Relaxed surfaces of In2S3 (R-3c)

Miller indices refer to the conventional cell with roughly a = 6.6 Å, c = 17.6 Å. A slab's termination, or an adsorbate's site, needn't be the most stable one. Unless it was free, the lattice is the bulk crystal's, which may come from another functional.

A (10-11) slab (12 In and 18 S atoms), relaxed in r2SCAN+rVV10:
30
Lattice="6.5808 0 0 -3.2904 6.1805 0 0 0 30.0724" pbc="T T F"
S 4.657 2.468 7.058
S 1.844 0.099 7.944
In 0.109 1.895 8.235
In 3.818 4.162 8.595
S 1.341 3.967 8.975
In 0.036 6.076 10.105
S 5.75 0.713 10.25
S -1.766 4.264 10.933
In 0.001 2.513 11.784
S 2.384 1.562 11.924
S 1.076 4.769 12.508
In 3.332 3.808 13.081
S 5.234 2.07 13.829
In 3.281 0.252 14.114
S -2.274 5.459 14.756
S 2.274 2.473 15.317
In 0.009 1.499 15.958
S 1.347 5.862 16.243
In 3.249 4.124 16.991
S -1.076 3.163 17.564
S 0.907 0.19 18.149
In -0.001 5.419 18.288
S 1.766 3.668 19.14
S 4.121 1.039 19.822
In -0.036 1.856 19.967
S -1.341 3.966 21.097
In 2.763 3.77 21.478
In -0.109 6.037 21.837
S 1.446 1.653 22.128
S 1.924 5.465 23.014

A (11-23) slab (16 In and 24 S atoms), relaxed in r2SCAN+rVV10:
40
Lattice="7.0018 0 0 3.0926 10.9707 0 0 0 25.4596" pbc="T T F"
S 5.907 7.96 7.884
S 4.127 0.813 8.146
S 4.956 4.029 8.078
S 0.754 1.507 8.221
In 8.254 7.681 8.457
In 2.74 2.904 8.634
S 2.71 9.533 8.629
S 8.355 5.28 8.757
In 5.322 10.312 8.769
In 5.724 5.84 9.561
In 5.838 2.145 9.706
S 3.258 3.131 11.089
S 4.028 6.891 11.078
In 9.592 9.233 11.171
S 7.615 7.588 11.252
S 5.016 10.279 11.259
S 6.659 4.119 11.401
In 1.991 5.314 11.46
S 5.454 0.518 11.693
In 3.003 1.201 12.666
In 5.632 8.207 12.793
S 3.181 8.891 13.766
In 6.645 4.094 13.999
S 1.976 5.289 14.058
S 1.02 1.82 14.207
S 6.711 10.1 14.201
In 6.045 0.176 14.288
S 4.608 2.517 14.382
S 5.377 6.277 14.371
In 2.797 7.263 15.754
In 2.911 3.568 15.898
S 7.282 4.128 16.703
In 6.406 10.067 16.691
In 5.895 6.504 16.826
S 9.017 10.846 16.83
In 7.383 1.727 17.002
S 7.881 7.902 17.239
S 4.508 8.596 17.314
S 3.679 5.38 17.382
S 2.728 1.449 17.576
